Relaxed structures: Pnna SnWO4(010) on P63/mmc Al5C3N(0001)

2 cells of SnWO4(010) on 6 of Al5C3N(0001), with [100] along [1-100]; the film is strained by +3.4% and +0.1% in the plane and −0.7% along its normal. The learned potential PET-MAD placed the film on the substrate, for up to three pairs of terminations. DFT then relaxed up to 6 Å on each side of the interface, with the rest of the substrate held and the rest of the film rigid, and the same atoms of each slab alone.

The interface (60 Al, 36 C, 12 N, 64 O, 16 Sn and 16 W atoms), relaxed in r2SCAN+rVV10:
204
Lattice="0 5.7543 0 -9.9668 0 0 0 0 57.6" pbc="T T F"
N -8.303 2.874 6.765
N -4.981 2.874 6.765
N -1.659 2.874 6.765
N -9.965 5.751 6.765
N -6.642 5.751 6.765
N -3.32 5.751 6.765
Al -8.304 0.956 6.904
Al -4.982 0.956 6.904
Al -1.66 0.956 6.904
Al -9.965 3.833 6.904
Al -6.643 3.833 6.904
Al -3.321 3.833 6.904
Al -8.304 2.873 8.795
Al -4.982 2.873 8.795
Al -1.66 2.873 8.795
Al -9.965 5.75 8.795
Al -6.643 5.75 8.795
Al -3.321 5.75 8.795
C -8.303 0.955 9.115
C -4.981 0.955 9.115
C -1.659 0.955 9.115
C -9.965 3.832 9.115
C -6.642 3.832 9.115
C -3.32 3.832 9.115
Al -8.305 0.959 11.027
Al -4.983 0.959 11.027
Al -1.661 0.959 11.027
Al -6.644 3.836 11.027
Al -3.322 3.836 11.027
Al 0 3.836 11.027
C -6.644 0 12.017
C -3.322 0 12.017
C 0 0 12.017
C -8.306 2.877 12.017
C -4.983 2.877 12.017
C -1.661 2.877 12.017
Al -6.644 1.918 13.008
Al -3.322 1.918 13.008
Al 0 1.918 13.008
Al -8.306 4.795 13.008
Al -4.983 4.795 13.008
Al -1.661 4.795 13.008
C -6.644 1.918 14.924
C -3.322 1.918 14.924
C 0 1.918 14.924
C -8.306 4.795 14.924
C -4.983 4.795 14.924
C -1.661 4.795 14.924
Al -6.644 0 15.216
Al -3.322 0 15.216
Al 0 0 15.216
Al -8.306 2.877 15.216
Al -4.983 2.877 15.216
Al -1.661 2.877 15.216
N -6.644 0 17.206
N -3.322 0 17.206
N 0 0 17.206
Al -6.644 1.918 17.206
Al -3.322 1.918 17.206
Al 0 1.918 17.206
N -8.306 2.877 17.206
N -4.983 2.877 17.206
N -1.661 2.877 17.206
Al -8.306 4.795 17.206
Al -4.983 4.795 17.206
Al -1.661 4.795 17.206
Al -6.644 0 19.197
Al -3.322 0 19.197
Al 0 0 19.197
Al -8.306 2.877 19.197
Al -4.983 2.877 19.197
Al -1.661 2.877 19.197
C -6.644 1.918 19.489
C -3.322 1.918 19.489
C 0 1.918 19.489
C -8.306 4.795 19.489
C -4.983 4.795 19.489
C -1.661 4.795 19.489
Al -6.654 1.916 21.403
Al -3.316 1.915 21.403
Al -0.005 1.916 21.408
Al -8.308 4.796 21.407
Al -4.986 4.787 21.404
Al -1.662 4.799 21.408
C -0.004 0 22.411
C -8.31 2.872 22.402
C -4.987 2.878 22.387
C -1.662 2.872 22.401
C -6.653 5.751 22.397
C -3.32 5.753 22.398
Al -8.315 0.957 23.409
Al -4.985 0.964 23.374
Al -1.664 0.955 23.42
Al -6.65 3.829 23.395
Al -3.321 3.828 23.394
Al -0.005 3.831 23.407
C -4.992 0.967 25.297
C -6.649 3.837 25.332
C -3.328 3.824 25.325
C -0.004 3.822 25.341
C -8.306 0.956 25.36
C -1.669 0.951 25.37
Al -6.632 5.751 25.54
Al -8.305 2.88 25.588
Al -4.99 2.876 25.558
Al -1.669 2.875 25.6
Al -3.345 5.741 25.57
Al -0.01 5.736 25.619
Sn -8.834 0.071 28.514
Sn -3.69 0.123 28.518
O -8.2 1.925 29.252
O -3.09 1.951 29.314
O -7.07 5.044 29.295
O -2.032 4.991 29.368
O -5.087 3.478 30.345
O -4.812 0.426 30.366
O -0.12 3.476 30.427
O -9.806 0.43 30.473
W -8.781 2.398 30.932
W -3.797 2.421 30.94
W -6.294 5.218 30.963
W -1.317 5.227 31.043
O -7.284 0.821 31.524
O -7.58 3.65 31.456
O -2.64 3.673 31.539
O -2.327 0.823 31.582
O -9.501 1.903 32.606
O -4.563 1.887 32.574
O -5.528 4.757 32.647
O -0.565 4.742 32.72
Sn -6.096 2.782 33.843
Sn -1.113 2.782 33.843
Sn -8.946 5.662 33.836
Sn -3.963 5.662 33.836
O -5.536 0.792 35.045
O -0.553 0.792 35.045
O -9.511 3.675 35.048
O -4.527 3.675 35.048
O -7.548 2.082 36.185
O -2.564 2.082 36.185
O -7.496 4.956 36.186
O -2.513 4.956 36.186
W -6.277 0.398 36.736
W -1.294 0.398 36.736
W -8.768 3.276 36.737
W -3.785 3.276 36.737
O -4.993 2.069 37.284
O -0.009 2.069 37.284
O -5.07 4.947 37.288
O -0.086 4.947 37.288
O -7.012 0.804 38.426
O -2.029 0.804 38.426
O -8.034 3.672 38.427
O -3.05 3.672 38.427
Sn -6.452 2.793 39.631
Sn -1.469 2.793 39.631
Sn -8.588 5.674 39.634
Sn -3.605 5.674 39.634
O -8.033 1.914 40.836
O -3.049 1.914 40.836
O -7.015 4.781 40.838
O -2.032 4.781 40.838
O -5.059 0.625 41.978
O -0.075 0.625 41.978
O -5.008 3.501 41.981
O -0.025 3.501 41.981
W -8.77 2.306 42.527
W -3.786 2.306 42.527
W -6.278 5.183 42.529
W -1.295 5.183 42.529
O -7.491 0.633 43.073
O -2.507 0.633 43.073
O -7.559 3.509 43.079
O -2.576 3.509 43.079
O -9.501 1.902 44.219
O -4.518 1.902 44.219
O -5.546 4.787 44.219
O -0.563 4.787 44.219
Sn -6.096 2.782 45.428
Sn -1.113 2.782 45.428
Sn -8.946 5.662 45.421
Sn -3.963 5.662 45.421
O -9.507 3.694 46.586
O -4.524 3.694 46.586
O -5.511 0.814 46.666
O -0.527 0.814 46.666
O -7.744 1.877 47.694
O -2.76 1.877 47.694
O -7.421 4.781 47.738
O -2.438 4.781 47.738
W -6.257 0.272 48.313
W -1.274 0.272 48.313
W -8.743 3.221 48.269
W -3.76 3.221 48.269
O -5.224 2.276 48.893
O -0.24 2.276 48.893
O -9.919 4.988 48.858
O -4.936 4.988 48.858
O -7.939 3.439 49.906
O -2.956 3.439 49.906
O -6.927 0.73 49.954
O -1.943 0.73 49.954
Sn -6.288 2.54 50.797
Sn -1.304 2.54 50.797

The strained slab of Pnna SnWO4(010) alone (64 O, 16 Sn and 16 W atoms), relaxed in r2SCAN+rVV10:
96
Lattice="0 5.7543 0 -9.9668 0 0 0 0 35.84" pbc="T T F"
Sn -8.766 0.109 6.779
Sn -3.783 0.109 6.778
O -8.121 1.918 7.595
O -3.138 1.918 7.595
O -7.1 4.98 7.64
O -2.117 4.98 7.64
O -9.818 0.388 8.671
O -4.834 0.388 8.671
O -5.116 3.44 8.673
O -0.132 3.44 8.673
W -8.789 2.39 9.234
W -3.806 2.391 9.234
W -6.311 5.195 9.289
W -1.327 5.195 9.288
O -7.624 3.644 9.812
O -2.641 3.644 9.812
O -7.296 0.798 9.852
O -2.312 0.798 9.852
O -9.537 1.849 10.873
O -4.554 1.849 10.873
O -5.545 4.718 10.964
O -0.561 4.718 10.963
Sn -6.105 2.744 12.132
Sn -1.122 2.744 12.132
Sn -8.955 5.624 12.126
Sn -3.971 5.624 12.126
O -5.545 0.753 13.335
O -0.562 0.753 13.335
O -9.52 3.636 13.337
O -4.536 3.636 13.337
O -7.557 2.043 14.475
O -2.573 2.043 14.475
O -7.505 4.917 14.476
O -2.522 4.917 14.476
W -6.286 0.359 15.026
W -1.303 0.359 15.026
W -8.777 3.237 15.026
W -3.794 3.237 15.026
O -5.001 2.03 15.574
O -0.018 2.03 15.574
O -5.078 4.908 15.578
O -0.095 4.908 15.578
O -7.021 0.765 16.715
O -2.038 0.765 16.715
O -8.043 3.633 16.716
O -3.059 3.633 16.716
Sn -6.461 2.754 17.92
Sn -1.477 2.754 17.92
Sn -8.597 5.635 17.923
Sn -3.614 5.635 17.923
O -8.041 1.875 19.125
O -3.058 1.875 19.125
O -7.024 4.742 19.127
O -2.041 4.742 19.127
O -5.068 0.586 20.267
O -0.084 0.586 20.267
O -5.017 3.462 20.27
O -0.034 3.462 20.27
W -8.778 2.267 20.817
W -3.795 2.267 20.817
W -6.287 5.144 20.819
W -1.304 5.144 20.819
O -7.5 0.594 21.362
O -2.516 0.594 21.362
O -7.568 3.47 21.368
O -2.585 3.47 21.368
O -9.51 1.863 22.509
O -4.527 1.863 22.509
O -5.555 4.748 22.509
O -0.572 4.748 22.509
Sn -6.105 2.744 23.717
Sn -1.122 2.744 23.717
Sn -8.955 5.624 23.71
Sn -3.971 5.624 23.71
O -9.516 3.655 24.876
O -4.533 3.655 24.876
O -5.52 0.775 24.956
O -0.536 0.775 24.956
O -7.753 1.838 25.983
O -2.769 1.838 25.983
O -7.43 4.742 26.027
O -2.447 4.742 26.027
W -6.266 0.233 26.603
W -1.282 0.233 26.603
W -8.752 3.182 26.558
W -3.769 3.182 26.558
O -9.928 4.949 27.147
O -4.944 4.949 27.147
O -5.233 2.237 27.182
O -0.249 2.237 27.182
O -6.936 0.691 28.244
O -1.952 0.691 28.244
O -7.948 3.401 28.195
O -2.965 3.401 28.195
Sn -6.296 2.502 29.086
Sn -1.313 2.502 29.086

The interface (60 Al, 36 C, 12 N, 64 O, 16 Sn and 16 W atoms), relaxed in r2SCAN+rVV10:
204
Lattice="0 5.7543 0 -9.9668 0 0 0 0 57.6" pbc="T T F"
Al -8.306 2.876 6.743
Al -4.984 2.876 6.743
Al -1.662 2.876 6.743
Al -6.645 5.753 6.743
Al -3.323 5.753 6.743
Al -0.001 5.753 6.743
C -6.645 1.917 6.987
C -3.323 1.917 6.987
C 0 1.917 6.987
C -8.306 4.794 6.987
C -4.984 4.794 6.987
C -1.662 4.794 6.987
Al -9.963 1.916 8.928
Al -6.641 1.916 8.928
Al -3.319 1.916 8.928
Al -8.302 4.793 8.928
Al -4.98 4.793 8.928
Al -1.658 4.793 8.928
C -8.305 2.875 9.935
C -4.983 2.875 9.935
C -1.66 2.875 9.935
C -6.644 5.753 9.935
C -3.321 5.753 9.935
C 0.001 5.753 9.935
Al -8.305 0.958 10.92
Al -4.983 0.958 10.92
Al -1.661 0.958 10.92
Al -6.644 3.835 10.92
Al -3.322 3.835 10.92
Al 0 3.835 10.92
C -8.306 0.959 12.833
C -4.983 0.959 12.833
C -1.661 0.959 12.833
C -6.644 3.836 12.833
C -3.322 3.836 12.833
C 0 3.836 12.833
Al -6.644 0 13.125
Al -3.322 0 13.125
Al 0 0 13.125
Al -8.306 2.877 13.125
Al -4.983 2.877 13.125
Al -1.661 2.877 13.125
N -6.644 0 15.116
N -3.322 0 15.116
N 0 0 15.116
Al -8.306 0.959 15.116
Al -4.983 0.959 15.116
Al -1.661 0.959 15.116
N -8.306 2.877 15.116
N -4.983 2.877 15.116
N -1.661 2.877 15.116
Al -6.644 3.836 15.116
Al -3.322 3.836 15.116
Al 0 3.836 15.116
Al -6.644 0 17.106
Al -3.322 0 17.106
Al 0 0 17.106
Al -8.306 2.877 17.106
Al -4.983 2.877 17.106
Al -1.661 2.877 17.106
C -8.306 0.959 17.398
C -4.983 0.959 17.398
C -1.661 0.959 17.398
C -6.644 3.836 17.398
C -3.322 3.836 17.398
C 0 3.836 17.398
Al -8.306 0.959 19.314
Al -4.983 0.959 19.314
Al -1.661 0.959 19.314
Al -6.644 3.836 19.314
Al -3.322 3.836 19.314
Al 0 3.836 19.314
C -6.644 0 20.305
C -3.322 0 20.305
C 0 0 20.305
C -8.306 2.877 20.305
C -4.983 2.877 20.305
C -1.661 2.877 20.305
Al -6.644 1.923 21.298
Al -3.321 1.917 21.303
Al -0.001 1.919 21.301
Al -8.307 4.797 21.297
Al -4.981 4.796 21.3
Al -1.662 4.794 21.302
C -6.644 1.928 23.211
C -3.321 1.917 23.218
C 0 1.921 23.216
C -8.307 4.8 23.209
C -4.982 4.798 23.214
C -1.662 4.794 23.217
Al -6.644 0.009 23.516
Al -0.004 0.001 23.524
Al -8.308 2.883 23.521
Al -4.979 2.88 23.525
Al -1.662 2.878 23.533
Al -3.319 5.753 23.532
Al -9.96 1.917 25.417
Al -6.65 1.922 25.408
Al -3.322 1.912 25.428
Al -8.299 4.806 25.397
Al -4.992 4.805 25.412
Al -1.661 4.796 25.442
N -9.959 0.004 25.541
N -6.651 0.015 25.522
N -8.306 2.889 25.556
N -4.983 2.877 25.554
N -1.659 2.87 25.555
N -3.325 5.752 25.554
Sn -5.53 4.307 28.586
Sn -0.64 4.356 28.608
O -9.957 2.506 29.354
O -4.904 2.484 29.385
O -8.859 5.163 29.399
O -3.852 5.177 29.438
O -6.879 0.949 30.441
O -1.905 0.951 30.481
O -6.611 3.997 30.467
O -1.632 4.008 30.526
W -5.589 2.014 31.019
W -0.605 2.025 31.015
W -8.087 4.963 31.061
W -3.115 4.963 31.106
O -9.38 0.778 31.561
O -4.419 0.764 31.605
O -9.082 3.611 31.623
O -4.112 3.607 31.655
O -6.347 2.54 32.66
O -1.341 2.533 32.675
O -7.323 5.433 32.742
O -2.352 5.441 32.783
Sn -7.89 1.647 33.923
Sn -2.907 1.647 33.923
Sn -5.757 4.521 33.916
Sn -0.773 4.521 33.916
O -6.321 0.755 35.128
O -1.338 0.755 35.128
O -7.33 3.637 35.125
O -2.347 3.637 35.125
O -9.342 2.348 36.265
O -4.358 2.348 36.265
O -9.29 5.228 36.266
O -4.307 5.228 36.266
W -5.579 1.153 36.817
W -0.596 1.153 36.817
W -8.071 4.032 36.816
W -3.088 4.032 36.816
O -6.787 2.361 37.364
O -1.803 2.361 37.364
O -6.864 5.237 37.368
O -1.88 5.237 37.368
O -9.828 0.758 38.507
O -4.844 0.758 38.507
O -8.806 3.626 38.506
O -3.823 3.626 38.506
Sn -8.246 1.637 39.711
Sn -3.263 1.637 39.711
Sn -5.399 4.51 39.714
Sn -0.415 4.51 39.714
O -9.826 2.515 40.916
O -4.843 2.515 40.916
O -8.809 5.403 40.918
O -3.826 5.403 40.918
O -6.802 0.929 42.061
O -1.819 0.929 42.061
O -6.853 3.805 42.058
O -1.869 3.805 42.058
W -5.58 2.123 42.607
W -0.597 2.123 42.607
W -8.072 5.002 42.609
W -3.089 5.002 42.609
O -9.353 0.92 43.159
O -4.37 0.92 43.159
O -9.285 3.797 43.153
O -4.301 3.797 43.153
O -6.312 2.528 44.3
O -1.328 2.528 44.3
O -7.34 5.397 44.3
O -2.357 5.397 44.3
Sn -7.89 1.647 45.508
Sn -2.907 1.647 45.508
Sn -5.757 4.521 45.501
Sn -0.773 4.521 45.501
O -6.318 0.735 46.666
O -1.334 0.735 46.666
O -7.305 3.616 46.746
O -2.321 3.616 46.746
O -9.538 2.553 47.774
O -4.554 2.553 47.774
O -9.216 5.403 47.818
O -4.232 5.403 47.818
W -5.554 1.209 48.349
W -0.571 1.209 48.349
W -8.051 4.158 48.393
W -3.068 4.158 48.393
O -6.73 5.196 48.938
O -1.746 5.196 48.938
O -7.018 2.154 48.973
O -2.034 2.154 48.973
O -9.733 0.99 49.986
O -4.75 0.99 49.986
O -8.721 3.7 50.034
O -3.737 3.7 50.034
Sn -8.082 1.889 50.877
Sn -3.098 1.889 50.877
